Relaxed structures from a DFT study of a Ga vacancy near the interface of Al2O3 on GaN(0001)

They can include metastable forms and reference structures, such as a clean host or a free molecule. Learned potentials proposed many of the starting structures, and made any amorphous part.

A periodic cell (Al52Ga74H4N75O79, charge +2, net moment 1 μB), relaxed in r2SCAN:
284
Lattice="11.4785 0 0 -0.4415 11.47 0 -0.3313 -0.3754 23.6772" pbc="T T T"
N 0.77 10.117 0.018
N 8.736 2.46 0.109
N 2.605 4.067 0.078
N 10.957 4.789 0.089
N 6.748 8.322 0.139
N 6.522 0.145 0.226
N 0.327 1.702 0.185
N 4.958 6.483 0.162
N 1.718 7.088 0.242
N 3.863 9.412 0.16
N 6.395 6.893 0.339
N 10.029 7.84 0.283
N 9.097 10.809 0.286
Ga 5.119 1.461 0.685
Ga 2.167 2.236 0.709
Ga 2.515 10.668 0.742
Ga 10.484 3.01 0.792
Ga 7.265 3.436 0.822
Ga 4.409 4.568 0.784
Ga 1.292 5.262 0.796
Ga 3.508 7.651 0.849
Ga 0.378 8.413 0.836
Ga 10.929 11.335 0.8
Ga 8.288 0.668 0.862
Ga 8.59 8.981 0.926
Ga 5.597 9.805 0.858
Ga 9.948 6.107 0.973
N 5.182 1.475 2.656
N 2.109 2.233 2.664
N 10.501 2.99 2.722
N 7.402 3.748 2.681
N 4.314 4.541 2.71
N 1.218 5.287 2.727
N 2.527 10.65 2.699
N 10.936 11.391 2.729
N 8.279 0.712 2.772
N 9.626 6.028 2.793
N 3.426 7.593 2.76
N 0.337 8.349 2.757
N 8.694 9.095 2.816
N 5.634 9.879 2.768
N 6.516 6.832 2.883
Ga 6.496 0.203 3.385
Ga 3.422 0.96 3.353
Ga 0.358 1.706 3.368
Ga 8.744 2.489 3.407
Ga 5.611 3.247 3.37
Ga 2.554 4.007 3.365
Ga 10.963 4.739 3.442
Ga 7.791 5.57 3.362
Ga 4.789 6.328 3.389
Ga 1.67 7.068 3.408
Ga 10.048 7.853 3.445
Ga 3.854 9.385 3.4
Ga 0.787 10.137 3.412
Ga 9.165 10.892 3.409
Ga 6.923 8.566 3.454
N 6.51 0.203 5.319
N 3.42 0.955 5.299
N 0.345 1.706 5.312
N 8.739 2.481 5.334
N 5.64 3.245 5.299
N 2.538 4.001 5.311
N 7.861 5.519 5.319
N 4.733 6.308 5.344
N 1.653 7.061 5.341
N 3.857 9.379 5.333
N 0.777 10.122 5.342
N 9.18 10.896 5.343
N 10.947 4.759 5.36
N 10.056 7.826 5.361
N 6.962 8.629 5.392
Ga 4.307 4.524 5.947
Ga 6.526 6.812 5.941
Ga 11.385 -0.07 6.003
Ga 8.282 0.69 5.978
Ga 5.18 1.465 5.963
Ga 2.101 2.219 5.98
Ga 10.51 2.97 6.001
Ga 7.408 3.756 5.969
Ga 1.232 5.279 6.007
Ga 9.605 6.034 5.988
Ga 3.423 7.587 5.974
Ga 0.343 8.339 6.008
Ga 8.734 9.115 6.007
Ga 5.625 9.893 5.988
Ga 2.537 10.649 5.988
N -0.08 -0.083 7.949
N 8.289 0.68 7.919
N 5.171 1.462 7.899
N 2.093 2.213 7.931
N 10.517 2.962 7.945
N 7.411 3.748 7.906
N 4.31 4.52 7.879
N 9.608 6.034 7.925
N 6.54 6.825 7.891
N 3.419 7.592 7.912
N 0.345 8.327 7.948
N 8.765 9.107 7.942
N 5.623 9.899 7.924
N 2.526 10.644 7.927
N 1.218 5.273 7.964
Ga 8.733 2.462 8.547
Ga 5.631 3.245 8.513
Ga 2.571 3.987 8.549
Ga 4.768 6.316 8.488
Ga 6.972 8.625 8.519
Ga 6.508 0.217 8.57
Ga 3.418 0.945 8.588
Ga 0.349 1.679 8.633
Ga 10.904 4.761 8.585
Ga 7.837 5.542 8.559
Ga 1.675 7.071 8.587
Ga 10.064 7.802 8.596
Ga 3.856 9.38 8.555
Ga 0.786 10.099 8.622
Ga 9.191 10.895 8.593
N 5.629 3.261 10.434
N 4.778 6.332 10.409
N 6.988 8.673 10.45
N 6.489 0.261 10.514
N 3.395 0.936 10.539
N 8.739 2.464 10.477
N 2.6 3.981 10.504
N 7.812 5.543 10.516
N 10.069 7.767 10.543
N 3.85 9.388 10.491
N 9.214 10.903 10.535
N 0.346 1.645 10.622
N 10.878 4.755 10.553
N 1.696 7.042 10.563
N 0.798 10.034 10.582
Ga 7.391 3.731 11.043
Ga 1.227 5.226 10.993
Ga 10.476 2.937 11.129
Ga 4.376 4.569 11.061
Ga 6.508 6.876 11.065
Ga 3.488 7.597 11.088
Ga 8.771 9.123 11.09
Ga 5.635 9.93 11.058
Ga 8.279 0.686 11.183
Ga 5.142 1.528 11.167
Ga 2.121 2.222 11.201
Ga 0.339 8.251 11.248
Ga 2.535 10.625 11.21
Ga 9.534 6.03 11.26
Ga -0.513 11.286 11.302
H 8.327 0.661 12.719
O 1.131 5.037 12.825
O 6.578 7.383 12.834
O 4.78 1.927 12.944
O 7.316 3.365 12.864
O 4.783 4.784 12.903
O 3.877 7.508 12.892
O 9.072 8.979 12.922
O 5.35 9.992 12.877
O 1.815 2.452 13.045
O 10.399 3.004 13.066
O 9.033 6.145 13.117
O -0.251 10.728 13.101
O 2.562 10.853 13.098
O 0.232 7.875 13.158
Al 8.139 7.68 13.643
Al 5.602 3.306 13.712
Al 0.504 3.605 13.768
Al 5.294 8.377 13.797
Al 8.734 2.881 13.852
Al 4.029 6.062 13.909
Al 0.857 6.396 13.907
Al 4.181 10.885 13.919
Al 10.571 9.213 14.054
Al 1.136 11.156 14.299
Al 2.824 2.405 14.511
O 8.659 1.334 14.773
O -0.281 5.247 14.788
O 2.428 6.209 14.765
Al 9.355 5.735 14.872
O 6.968 8.615 14.854
O 5.524 0.46 15.012
O 4.085 3.611 14.954
O 4.246 9.414 14.966
O 8.978 4.016 15.14
O 5.08 6.846 15.068
O 9.665 7.625 15.087
O 0.419 0.799 15.183
O 3.02 0.77 15.242
O 6.632 2.96 15.203
O 0.726 9.648 15.233
O 9.45 10.242 15.228
Al 10.148 0.498 15.373
O 1.33 3.179 15.37
Al 7.015 1.169 15.583
O 7.551 5.946 15.652
Al 7.96 9.638 15.934
Al 6.505 7.313 16.111
Al 7.467 4.21 16.217
Al 4.489 0.843 16.481
Al 2.424 6.5 16.507
Al 0.617 1.977 16.631
Al -0.113 5.021 16.57
O 7.242 11.083 16.561
Al 4.299 3.967 16.66
Al 4.072 9.16 16.651
O 10.337 1.406 16.874
O 9.774 5.81 16.918
O 0.767 6.438 16.947
O 2.579 8.224 16.871
Al 0.99 9.143 16.884
Al 9.64 7.607 16.967
O 7.993 8.275 17.085
O 6.134 1.437 17.211
O 3.801 2.382 17.261
O 5.889 4.524 17.251
O 5.334 8.059 17.35
O 3.233 5.218 17.427
O 10.788 8.886 17.431
O -0.033 3.55 17.533
O 3.969 10.757 17.46
O 8.503 3.795 17.722
Al 9.539 2.429 18.027
Al 7.124 0.348 18.073
O 1.503 1.447 18.167
O 1.553 9.885 18.484
Al 9.108 5.351 18.57
O 8.469 1.165 18.773
Al 3.237 2.316 18.921
Al 5.836 4.632 19.01
O 9.696 7.176 18.986
Al 5.066 7.684 19.055
Al 10.269 9.313 19.088
Al 1.514 -0.005 19.223
Al 4.077 10.66 19.343
O 5.903 10.76 19.261
O -0.648 11.033 19.299
Al 0.298 3.442 19.386
O 2.127 3.694 19.389
Al 2.925 5.329 19.361
O 4.662 6.005 19.423
O 3.741 8.816 19.426
O 8.681 10.101 19.426
O 10.516 2.2 19.543
O 10.659 4.92 19.529
O 7.486 5.24 19.487
O 1.67 6.64 19.491
O 3.389 0.625 19.606
O 4.811 3.309 19.647
Al 1.931 8.454 19.636
Al 9.834 0.49 19.698
Al -0.2 6.664 19.798
O 6.527 8.03 19.93
Al 7.1 9.648 19.877
O 0.093 8.509 20.065
O 1.562 -0.256 21.139
Al 7.606 5.14 21.231
O 6.71 2.07 21.324
O 0.539 3.609 21.342
O 3.1 5.143 21.332
O 3.97 10.642 21.317
O 9.279 0.606 21.441
Al 5.238 2.958 21.484
O 2.015 8.671 21.458
O 3.438 2.309 21.561
O 8.873 3.921 21.621
O 5.903 4.784 21.602
O 10.795 6.336 21.562
Al 3.164 0.479 21.651
O 4.791 7.664 21.67
Al 0.457 9.602 21.744
O 7.216 9.657 21.677
Al 10.596 4.542 21.843
O 7.999 6.792 21.79
Al 6.588 7.979 21.848
O 10.005 9.23 21.757
Al 8.312 2.121 21.891
Al 2.257 3.658 21.855
Al 4.542 5.922 21.933
Al 3.64 9.027 21.982
Al 9.616 7.503 22.128
Al 8.733 10.432 22.139
H -0.019 1.31 22.84
H 6.209 -0.261 22.881
H 1.389 6.752 22.898
N 3.074 0.545 23.636
N 5.269 2.896 23.649

A periodic cell (Al52Ga74H4N75O79, charge +1), relaxed in r2SCAN:
284
Lattice="11.4785 0 0 -0.4415 11.47 0 -0.3313 -0.3754 23.6772" pbc="T T T"
N 0.789 10.107 0.042
N 2.465 3.987 0.077
N 10.894 4.824 0.144
N 6.529 0.207 0.236
N 0.283 1.706 0.203
N 8.671 2.568 0.152
N 4.606 6.24 0.222
N 3.983 9.373 0.214
N 1.609 7.104 0.278
N 9.938 7.905 0.327
N 9.116 10.92 0.292
Ga 5.134 1.483 0.688
Ga 2.122 2.187 0.704
N 7.653 5.73 0.747
Ga 10.442 3.033 0.808
Ga 7.225 3.741 0.838
Ga 4.259 4.495 0.758
Ga 1.221 5.264 0.804
Ga 3.48 7.575 0.819
Ga 5.834 9.78 0.818
Ga 2.575 10.619 0.75
Ga 10.931 11.34 0.801
Ga 8.279 0.772 0.86
Ga 9.678 6.108 0.913
Ga 0.288 8.406 0.85
Ga 8.423 9.091 0.909
N 7.363 6.75 1.446
N 6.646 6.725 2.644
N 5.181 1.424 2.677
N 2.104 2.184 2.676
N 10.501 2.966 2.749
N 4.302 4.437 2.725
N 1.24 5.255 2.746
N 2.54 10.608 2.71
N 10.948 11.364 2.743
N 8.286 0.68 2.786
N 7.393 3.674 2.788
N 9.661 5.993 2.834
N 3.445 7.558 2.766
N 0.344 8.326 2.78
N 8.715 9.081 2.833
N 5.654 9.837 2.777
Ga 3.425 0.919 3.35
Ga 4.737 6.22 3.279
Ga 6.505 0.17 3.378
Ga 0.355 1.678 3.372
Ga 8.748 2.434 3.426
Ga 5.615 3.176 3.393
Ga 2.542 3.952 3.372
Ga 10.988 4.724 3.437
Ga 1.675 7.04 3.398
Ga 10.059 7.816 3.431
Ga 6.965 8.592 3.44
Ga 3.875 9.35 3.37
Ga 0.796 10.108 3.408
Ga 9.179 10.871 3.403
Ga 7.937 5.38 3.484
N 6.525 0.167 5.327
N 3.427 0.922 5.307
N 0.353 1.678 5.327
N 5.646 3.203 5.333
N 2.546 3.97 5.327
N 4.793 6.276 5.25
N 1.672 7.028 5.344
N 3.872 9.347 5.323
N 0.788 10.095 5.349
N 8.754 2.45 5.366
N 10.958 4.729 5.377
N 7.865 5.496 5.374
N 10.071 7.798 5.37
N 6.97 8.561 5.361
N 9.189 10.866 5.353
Ga 4.322 4.494 5.925
Ga 3.451 7.551 5.931
Ga 8.295 0.657 5.984
Ga 5.185 1.422 5.969
Ga 2.11 2.186 5.985
Ga 10.524 2.943 6.013
Ga 7.409 3.7 5.996
Ga 1.242 5.249 6.009
Ga 9.641 6.016 6.007
Ga 6.53 6.779 5.972
Ga 0.361 8.313 6.001
Ga 8.754 9.082 5.994
Ga 5.634 9.857 5.967
Ga 2.548 10.615 5.98
Ga -0.524 11.372 6.004
N 8.301 0.655 7.927
N 5.18 1.435 7.907
N 2.103 2.188 7.941
N 7.422 3.723 7.929
N 4.32 4.506 7.867
N 9.618 6.01 7.941
N 6.547 6.799 7.903
N 3.44 7.558 7.884
N 0.358 8.302 7.949
N 8.772 9.08 7.936
N 5.64 9.868 7.908
N 2.538 10.616 7.925
N -0.067 -0.107 7.956
N 10.529 2.938 7.964
N 1.227 5.249 7.972
Ga 5.635 3.221 8.511
Ga 2.581 3.965 8.547
Ga 4.773 6.29 8.496
Ga 6.985 8.606 8.522
Ga 3.869 9.35 8.534
Ga 6.52 0.189 8.56
Ga 3.427 0.917 8.589
Ga 0.36 1.654 8.643
Ga 8.748 2.433 8.56
Ga 10.917 4.736 8.597
Ga 7.85 5.517 8.572
Ga 1.691 7.047 8.575
Ga 10.077 7.781 8.597
Ga 0.798 10.074 8.621
Ga 9.203 10.87 8.591
N 5.634 3.246 10.434
N 4.786 6.313 10.414
N 6.997 8.658 10.449
N 6.501 0.241 10.499
N 3.404 0.917 10.539
N 8.749 2.442 10.491
N 2.608 3.965 10.506
N 7.82 5.528 10.527
N 10.078 7.75 10.546
N 3.859 9.369 10.473
N 9.225 10.884 10.534
N 0.355 1.627 10.635
N 10.885 4.737 10.566
N 1.705 7.024 10.556
N 0.807 10.015 10.583
Ga 7.398 3.712 11.044
Ga 1.236 5.211 11
Ga 10.484 2.92 11.145
Ga 4.381 4.55 11.066
Ga 6.516 6.863 11.071
Ga 3.494 7.584 11.078
Ga 8.781 9.107 11.09
Ga 5.64 9.917 11.05
Ga 8.286 0.66 11.188
Ga 5.158 1.504 11.155
Ga 2.131 2.204 11.206
Ga 2.544 10.606 11.206
Ga 9.543 6.017 11.273
Ga 0.349 8.234 11.251
Ga -0.503 11.265 11.307
H 8.313 0.609 12.722
O 1.129 5.034 12.833
O 6.58 7.393 12.832
O 4.823 1.878 12.94
O 7.321 3.364 12.864
O 4.777 4.766 12.912
O 3.882 7.514 12.879
O 9.079 8.978 12.921
O 5.342 10.015 12.863
O 1.83 2.454 13.047
O 10.403 3.005 13.081
O 9.039 6.152 13.129
O -0.245 10.715 13.107
O 2.556 10.85 13.086
O 0.239 7.864 13.159
Al 8.139 7.69 13.647
Al 5.604 3.282 13.718
Al 0.511 3.604 13.782
Al 5.287 8.404 13.788
Al 8.733 2.901 13.872
Al 4.042 6.073 13.899
Al 0.863 6.392 13.922
Al 4.177 10.938 13.908
Al 10.573 9.206 14.069
Al 1.14 11.136 14.308
Al 2.814 2.391 14.53
O 8.668 1.342 14.764
O -0.272 5.249 14.809
O 2.446 6.206 14.757
O 6.969 8.645 14.839
Al 9.361 5.755 14.892
O 4.237 9.446 14.94
O 5.543 0.468 15.027
O 4.105 3.564 14.963
O 5.088 6.869 15.048
O 9.671 7.647 15.093
O 3.046 0.748 15.224
O 0.434 0.79 15.191
O 6.659 2.972 15.196
O 8.982 4.038 15.155
O 0.724 9.629 15.244
O 9.448 10.257 15.226
Al 10.16 0.512 15.373
O 1.346 3.164 15.371
Al 7.029 1.185 15.587
O 7.547 5.966 15.647
Al 7.954 9.668 15.934
Al 6.509 7.341 16.092
Al 7.462 4.23 16.228
Al 4.498 0.855 16.495
Al 2.437 6.513 16.5
Al 0.626 1.984 16.647
Al -0.12 5.074 16.604
Al 4.067 9.198 16.623
O 7.25 11.113 16.573
Al 4.29 3.96 16.672
O 10.337 1.444 16.858
O 9.764 5.854 16.926
O 0.762 6.519 16.896
O 2.605 8.235 16.859
Al 0.991 9.111 16.9
Al 9.635 7.649 16.99
O 7.979 8.296 17.072
O 6.139 1.474 17.206
O 3.794 2.378 17.277
O 5.887 4.524 17.256
O 5.333 8.102 17.299
O 3.21 5.21 17.405
O -0.023 3.577 17.523
O 10.781 8.924 17.453
O 3.971 10.771 17.464
O 8.503 3.835 17.731
Al 9.559 2.476 18.022
Al 7.133 0.405 18.08
O 1.51 1.417 18.145
O 1.556 9.865 18.502
Al 9.088 5.393 18.586
O 8.484 1.216 18.765
Al 3.249 2.329 18.954
Al 5.823 4.647 19.027
O 9.678 7.236 18.996
Al 5.043 7.689 18.977
Al 10.281 9.343 19.125
Al 1.53 -0.007 19.232
O 5.9 10.817 19.254
O -0.64 11.061 19.341
Al 0.284 3.509 19.404
O 2.108 3.696 19.372
Al 2.931 5.329 19.403
O 4.658 6.03 19.353
O 3.757 8.814 19.442
O 8.684 10.149 19.364
Al 4.077 10.667 19.363
O 10.535 2.237 19.532
O 10.662 4.985 19.461
O 7.472 5.271 19.518
O 1.658 6.647 19.491
O 3.392 0.624 19.611
Al 9.841 0.538 19.708
O 4.79 3.331 19.658
Al 1.945 8.452 19.679
Al -0.225 6.692 19.832
O 6.512 8.085 19.821
Al 7.112 9.708 19.814
O 0.106 8.523 20.109
O 1.583 -0.273 21.15
O 6.695 2.118 21.313
O 0.504 3.697 21.329
O 3.116 5.127 21.292
Al 7.577 5.143 21.275
O 3.982 10.632 21.326
O 9.241 0.646 21.436
O 2.059 8.662 21.495
O 3.403 2.309 21.558
Al 5.215 2.982 21.554
O 8.866 3.949 21.62
O 5.878 4.808 21.639
O 10.705 6.354 21.57
Al 6.602 7.992 21.625
O 7.23 9.656 21.616
Al 3.168 0.473 21.687
O 7.932 6.836 21.817
O 4.886 7.638 21.792
O 9.983 9.265 21.751
Al 0.479 9.6 21.783
Al 8.275 2.162 21.943
Al 2.225 3.673 21.872
Al 10.564 4.569 21.94
Al 3.689 9.02 22.044
Al 4.495 5.884 22.139
Al 9.571 7.554 22.188
Al 8.72 10.476 22.163
H 6.219 -0.199 22.892
H -0.066 1.313 22.859
H 1.314 6.756 22.935
N 3.075 0.517 23.655
N 5.228 2.884 23.673

A periodic cell (Al52Ga74H4N75O79, net moment 3 μB), relaxed in r2SCAN:
284
Lattice="11.4785 0 0 -0.4415 11.47 0 -0.3313 -0.3754 23.6772" pbc="T T T"
N 0.777 10.101 0.038
N 8.716 2.463 0.108
N 2.48 3.986 0.064
N 10.907 4.796 0.122
N 0.31 1.697 0.188
N 4.586 6.23 0.184
N 3.89 9.37 0.203
N 6.531 0.125 0.253
N 1.618 7.083 0.251
N 10.012 7.833 0.324
N 9.142 10.893 0.304
N 6.948 8.378 0.442
Ga 5.15 1.485 0.671
Ga 2.14 2.2 0.7
Ga 7.332 3.742 0.704
Ga 4.286 4.492 0.74
Ga 10.457 3.019 0.777
Ga 1.213 5.256 0.787
Ga 3.455 7.557 0.801
Ga 2.533 10.64 0.75
Ga 10.964 11.358 0.807
Ga 8.28 0.732 0.867
Ga 9.546 6.025 0.87
Ga 0.327 8.378 0.85
Ga 5.613 9.804 0.916
Ga 8.734 9.116 0.969
N 7.037 7.106 1.143
N 6.635 7.012 2.522
N 5.182 1.492 2.658
N 2.112 2.241 2.67
N 10.497 3.01 2.722
N 7.384 3.796 2.675
N 4.314 4.529 2.705
N 1.224 5.298 2.731
N 3.419 7.623 2.746
N 2.534 10.665 2.712
N 10.959 11.422 2.745
N 8.282 0.744 2.788
N 9.625 6.064 2.79
N 0.35 8.372 2.78
N 5.627 9.93 2.821
N 8.756 9.166 2.865
Ga 4.765 6.34 3.232
Ga 3.428 0.977 3.347
Ga 5.624 3.261 3.337
Ga 7.84 5.572 3.329
Ga 6.497 0.259 3.396
Ga 0.361 1.741 3.367
Ga 8.728 2.536 3.382
Ga 2.55 4.018 3.356
Ga 10.953 4.778 3.4
Ga 1.67 7.076 3.395
Ga 10.073 7.855 3.436
Ga 3.845 9.4 3.397
Ga 0.795 10.154 3.414
Ga 9.197 10.962 3.433
Ga 6.98 8.718 3.456
N 4.794 6.341 5.222
N 6.521 0.228 5.336
N 3.428 0.971 5.305
N 0.352 1.731 5.322
N 8.74 2.515 5.33
N 5.647 3.26 5.289
N 2.546 4.024 5.313
N 10.944 4.783 5.346
N 7.837 5.573 5.277
N 1.67 7.074 5.341
N 3.865 9.395 5.339
N 10.069 7.847 5.369
N 6.974 8.638 5.368
N 0.784 10.142 5.354
N 9.189 10.931 5.37
Ga 7.404 3.785 5.943
Ga 4.326 4.554 5.894
Ga 6.529 6.84 5.95
Ga 3.448 7.593 5.931
Ga -0.079 -0.044 6.009
Ga 8.289 0.727 5.982
Ga 5.183 1.489 5.961
Ga 2.111 2.24 5.975
Ga 10.513 2.997 5.987
Ga 1.23 5.294 5.991
Ga 9.609 6.058 5.965
Ga 0.359 8.355 6.002
Ga 8.759 9.139 6
Ga 5.628 9.917 5.978
Ga 2.543 10.667 5.986
N 4.32 4.547 7.847
N 8.295 0.7 7.929
N 5.176 1.48 7.904
N 2.1 2.226 7.934
N 10.521 2.978 7.943
N 7.415 3.773 7.893
N 9.605 6.046 7.914
N 6.543 6.845 7.89
N 3.435 7.595 7.886
N 8.769 9.122 7.941
N 5.635 9.912 7.918
N 2.535 10.653 7.931
N -0.071 -0.069 7.96
N 1.22 5.285 7.96
N 0.354 8.338 7.951
Ga 8.738 2.486 8.541
Ga 5.634 3.267 8.498
Ga 2.58 4.005 8.531
Ga 4.771 6.326 8.487
Ga 6.98 8.645 8.522
Ga 3.865 9.384 8.54
Ga 6.514 0.233 8.565
Ga 3.424 0.956 8.585
Ga 0.354 1.696 8.631
Ga 10.907 4.774 8.576
Ga 7.843 5.556 8.557
Ga 1.687 7.079 8.572
Ga 10.07 7.812 8.588
Ga 0.793 10.109 8.622
Ga 9.198 10.912 8.593
N 5.631 3.268 10.43
N 4.783 6.335 10.411
N 6.494 0.265 10.512
N 3.401 0.936 10.538
N 8.741 2.476 10.476
N 2.608 3.987 10.496
N 7.815 5.55 10.518
N 10.073 7.769 10.541
N 6.991 8.682 10.454
N 3.858 9.389 10.482
N 9.219 10.906 10.541
N 0.347 1.649 10.626
N 10.879 4.76 10.553
N 1.704 7.043 10.559
N 0.803 10.034 10.585
Ga 7.392 3.737 11.049
Ga 1.231 5.227 10.991
Ga 10.479 2.943 11.134
Ga 4.379 4.572 11.066
Ga 6.512 6.884 11.064
Ga 3.492 7.602 11.085
Ga 8.777 9.125 11.093
Ga 5.635 9.939 11.065
Ga 8.284 0.695 11.177
Ga 5.147 1.53 11.161
Ga 2.125 2.225 11.189
Ga 0.345 8.249 11.249
Ga 2.541 10.623 11.207
Ga 9.54 6.033 11.264
Ga -0.506 11.285 11.308
H 8.328 0.675 12.714
O 1.119 5.018 12.824
O 6.578 7.384 12.835
O 4.792 1.898 12.949
O 7.311 3.356 12.869
O 4.778 4.769 12.918
O 3.887 7.515 12.889
O 9.073 8.964 12.926
O 5.342 10.006 12.884
O 1.834 2.438 13.033
O 10.401 2.985 13.076
O 9.031 6.132 13.126
O -0.248 10.698 13.106
O 2.557 10.826 13.094
O 0.229 7.847 13.16
Al 8.139 7.668 13.65
Al 5.602 3.28 13.731
Al 0.518 3.579 13.775
Al 5.297 8.392 13.804
Al 8.728 2.863 13.863
Al 4.041 6.071 13.904
Al 0.853 6.37 13.919
Al 4.167 10.905 13.94
Al 10.574 9.185 14.066
Al 1.139 11.11 14.31
Al 2.841 2.36 14.503
O 2.439 6.188 14.75
O 8.662 1.308 14.774
O -0.276 5.215 14.804
Al 9.353 5.719 14.886
O 6.971 8.609 14.854
O 5.541 0.451 15.035
O 4.109 3.55 14.968
O 4.253 9.42 14.976
O 8.968 4.004 15.143
O 5.081 6.854 15.07
O 9.664 7.612 15.091
O 3.054 0.715 15.222
O 0.435 0.763 15.187
O 6.649 2.932 15.212
O 0.721 9.6 15.242
O 9.452 10.227 15.228
Al 10.162 0.482 15.369
O 1.362 3.129 15.353
Al 7.03 1.148 15.613
O 7.538 5.928 15.658
Al 7.968 9.621 15.941
Al 6.508 7.306 16.121
Al 7.458 4.192 16.233
Al 4.505 0.818 16.514
Al 2.435 6.487 16.495
Al 0.632 1.96 16.638
Al -0.115 5.043 16.6
O 7.246 11.056 16.576
Al 4.288 3.928 16.68
Al 4.089 9.147 16.663
O 10.337 1.419 16.848
O 9.761 5.805 16.917
O 0.753 6.504 16.875
O 2.608 8.203 16.86
Al 0.984 9.069 16.897
Al 9.639 7.6 16.986
O 7.989 8.253 17.079
O 6.152 1.406 17.241
O 3.803 2.341 17.286
O 5.885 4.486 17.266
O 3.2 5.179 17.395
O 5.354 8.055 17.362
O 10.769 8.888 17.446
O 0.01 3.546 17.506
O 3.994 10.731 17.485
O 8.506 3.778 17.724
Al 9.53 2.402 18.027
Al 7.127 0.296 18.104
O 1.499 1.373 18.136
O 1.555 9.828 18.49
Al 9.092 5.339 18.58
O 8.484 1.126 18.763
Al 3.273 2.296 18.973
Al 5.824 4.62 19.04
O 9.684 7.191 18.983
Al 5.086 7.658 19.071
Al 10.246 9.271 19.126
Al 1.511 -0.051 19.214
O 5.912 10.723 19.309
O -0.662 10.995 19.303
Al 0.289 3.453 19.382
O 2.115 3.657 19.351
O 10.674 4.939 19.432
Al 2.923 5.297 19.382
O 4.648 5.988 19.355
Al 4.082 10.622 19.385
O 10.529 2.182 19.517
O 7.485 5.224 19.508
O 1.654 6.615 19.466
O 3.75 8.776 19.455
O 8.655 10.062 19.481
O 3.391 0.582 19.607
Al 9.838 0.47 19.714
O 4.802 3.287 19.656
Al 1.936 8.418 19.667
Al -0.217 6.646 19.815
O 6.508 7.992 20.001
Al 7.083 9.601 19.977
O 0.094 8.481 20.092
O 1.563 -0.3 21.133
O 6.709 2.081 21.297
O 0.506 3.636 21.304
O 3.091 5.098 21.266
Al 7.589 5.096 21.269
O 3.965 10.604 21.336
O 9.26 0.587 21.435
O 3.396 2.282 21.531
Al 5.228 2.951 21.545
O 10.736 6.297 21.548
O 2.03 8.63 21.484
O 8.89 3.881 21.568
O 5.87 4.789 21.603
Al 3.153 0.45 21.674
O 4.827 7.615 21.813
O 9.999 9.205 21.774
Al 0.464 9.57 21.777
O 7.217 9.593 21.78
Al 8.298 2.11 21.908
Al 2.221 3.643 21.86
Al 10.573 4.515 21.927
O 7.975 6.744 21.865
Al 6.594 7.911 22.028
Al 3.656 8.987 22.031
Al 4.468 5.861 22.097
Al 9.6 7.479 22.185
Al 8.743 10.424 22.168
H -0.035 1.303 22.843
H 6.216 -0.293 22.909
H 1.311 6.741 22.909
N 3.082 0.518 23.644
N 5.26 2.876 23.63
